Relaxed structures: P4/mmm PdHg(101) on R-3 ZnSnF6(11-20)

3 cells of PdHg(101) on 1 of ZnSnF6(11-20), with [11-1] along [1-10-1]; the film is strained by −3.9% and −4.7% in the plane and +4.7% along its normal. The learned potential PET-MAD placed the film on the substrate, for up to three pairs of terminations. DFT then relaxed up to 6 Å on each side of the interface, with the rest of the substrate held and the rest of the film rigid, and the same atoms of each slab alone.

The interface (48 F, 15 Hg, 15 Pd, 8 Sn and 8 Zn atoms), relaxed in r2SCAN+rVV10:
94
Lattice="5.4848 0 0 0.9266 7.3637 0 0 0 48" pbc="T T F"
F 2.641 7.104 7.331
F 5.364 6.766 8.215
F 2.973 1.997 8.394
Sn 3.685 7.358 8.893
Zn 3.315 3.557 9.367
F 3.314 5.417 9.543
F 1.17 0.506 9.995
F 5.126 3.164 9.975
F 3.753 0.467 10.595
F 2.205 3.103 10.908
F 0.733 5.457 10.907
Zn 5.472 0.005 11.517
Sn 0.487 3.679 11.705
F 5.67 1.848 12.35
F 4.224 4.214 12.458
F 2.6 6.84 12.547
F 5.327 6.837 13.187
F 1.456 4.231 13.321
F 2.968 1.823 13.391
Sn 2.742 0 14.13
Zn 3.206 3.682 14.13
F 3.444 5.541 14.869
F 1.05 0.547 15
F 4.93 3.14 15.021
F 3.761 0.542 15.739
F 2.155 3.135 15.76
F 6.173 5.504 15.891
Zn 0 0 16.63
Sn 0.463 3.682 16.63
F 0.238 1.859 17.369
F 4.256 4.229 17.5
F 2.651 6.822 17.521
F 1.481 4.223 18.239
F 5.361 6.817 18.26
F 2.968 1.823 18.391
Sn 2.742 0 19.13
Zn 3.206 3.682 19.13
F 3.444 5.541 19.869
F 1.05 0.547 20
F 4.93 3.14 20.021
F 3.761 0.542 20.739
F 2.155 3.135 20.761
F 6.173 5.504 20.891
Zn 0 0 21.63
Sn 0.463 3.682 21.63
F 0.255 1.854 22.362
F 2.665 6.809 22.478
F 4.285 4.213 22.554
F 1.511 4.212 23.222
F 5.387 6.833 23.305
F 3.015 1.824 23.417
Sn 3.651 7.362 24.085
Zn 3.218 3.68 24.198
F 1.018 0.55 24.936
F 3.43 5.568 24.873
F 4.929 3.193 25.157
F 2.087 3.136 25.745
F 3.602 0.507 25.809
F 0.803 5.592 26.213
Zn 5.382 0.094 26.481
Sn 0.484 3.66 26.802
F 0.288 1.697 27.4
F 4.337 4.198 27.658
F 1.609 3.979 28.335
Hg 2.598 6.472 30.327
Hg 5.611 1.544 30.42
Hg 4.104 4.01 30.445
Pd 2.886 1.554 30.729
Pd 5.342 6.468 30.708
Pd 1.376 4.021 30.759
Pd 0.54 0.089 33.005
Hg 3.265 0.08 33.05
Pd 4.5 2.544 33.006
Pd 2.98 5.003 33.005
Hg 1.742 2.536 33.061
Hg 5.709 4.999 33.061
Pd 2.147 1.087 35.468
Hg 4.889 1.087 35.468
Pd 0.627 3.542 35.468
Hg 3.369 3.542 35.468
Hg 1.85 5.996 35.468
Pd 4.592 5.996 35.468
Hg 1.036 2.097 37.903
Pd 3.764 2.088 37.927
Pd 2.245 4.543 37.927
Hg 5.002 4.552 37.903
Hg 3.482 7.007 37.903
Pd 6.21 6.997 37.927
Pd 1.41 0.632 40.244
Pd 5.375 3.086 40.244
Pd 3.856 5.541 40.244
Hg 4.162 0.638 40.617
Hg 2.643 3.093 40.617
Hg 1.123 5.547 40.617

The slab of R-3 ZnSnF6(11-20) alone (48 F, 8 Sn and 8 Zn atoms), relaxed in r2SCAN+rVV10:
64
Lattice="5.4848 0 0 0.9266 7.3637 0 0 0 34.56" pbc="T T F"
F 2.641 7.104 6.726
F 5.364 6.766 7.61
F 2.973 1.997 7.79
Sn 3.685 7.358 8.288
Zn 3.315 3.557 8.763
F 3.314 5.417 8.938
F 1.17 0.506 9.391
F 5.126 3.164 9.371
F 3.753 0.467 9.99
F 2.205 3.103 10.303
F 0.733 5.457 10.303
Zn 5.472 0.005 10.912
Sn 0.487 3.679 11.101
F 5.67 1.848 11.745
F 4.224 4.214 11.854
F 2.6 6.84 11.942
F 5.327 6.837 12.583
F 1.456 4.231 12.717
F 2.968 1.823 12.787
Sn 2.742 0 13.526
Zn 3.206 3.682 13.526
F 3.444 5.541 14.265
F 1.05 0.547 14.396
F 4.93 3.14 14.417
F 3.761 0.542 15.135
F 2.155 3.135 15.156
F 6.173 5.504 15.287
Zn 0 0 16.026
Sn 0.463 3.682 16.026
F 0.238 1.859 16.765
F 4.256 4.229 16.896
F 2.651 6.822 16.917
F 1.481 4.223 17.635
F 5.361 6.817 17.656
F 2.968 1.823 17.787
Sn 2.742 0 18.526
Zn 3.206 3.682 18.526
F 3.444 5.541 19.265
F 1.05 0.547 19.396
F 4.93 3.14 19.417
F 3.761 0.542 20.135
F 2.155 3.135 20.156
F 6.173 5.504 20.287
Zn 0 0 21.026
Sn 0.463 3.682 21.026
F 0.263 1.848 21.744
F 2.681 6.808 21.828
F 4.292 4.197 21.96
F 1.532 4.206 22.601
F 5.388 6.825 22.688
F 3.02 1.825 22.797
Sn 3.647 7.362 23.439
Zn 3.216 3.669 23.646
F 1.006 0.563 24.244
F 3.408 5.585 24.23
F 4.945 3.198 24.536
F 3.577 0.509 25.16
F 2.033 3.157 25.157
F 0.82 5.613 25.612
Zn 5.377 0.113 25.78
Sn 5.922 3.675 26.245
F 0.229 1.679 26.744
F 4.23 4.262 26.886
F 1.46 3.963 27.808

The strained slab of P4/mmm PdHg(101) alone (15 Hg and 15 Pd atoms), relaxed in r2SCAN+rVV10:
30
Lattice="5.4848 0 0 0.9266 7.3637 0 0 0 24" pbc="T T F"
Hg 5.654 1.571 6.902
Hg 4.134 4.026 6.907
Hg 2.615 6.48 6.9
Pd 2.921 1.576 7.261
Pd 1.401 4.032 7.262
Pd 5.367 6.486 7.262
Pd 0.553 0.106 9.545
Pd 4.519 2.56 9.544
Pd 2.999 5.015 9.545
Hg 3.281 0.099 9.587
Hg 1.762 2.554 9.586
Hg 5.728 5.008 9.587
Pd 2.194 1.123 12.004
Hg 4.936 1.123 12.004
Pd 0.674 3.577 12.004
Hg 3.417 3.577 12.004
Hg 1.897 6.032 12.004
Pd 4.64 6.032 12.004
Hg 1.083 2.133 14.439
Hg 5.049 4.588 14.439
Hg 3.529 7.042 14.439
Pd 3.811 2.124 14.463
Pd 2.292 4.579 14.463
Pd 6.257 7.033 14.463
Pd 1.457 0.668 16.78
Pd 5.422 3.122 16.78
Pd 3.903 5.577 16.78
Hg 4.209 0.674 17.153
Hg 2.69 3.129 17.153
Hg 1.17 5.583 17.153
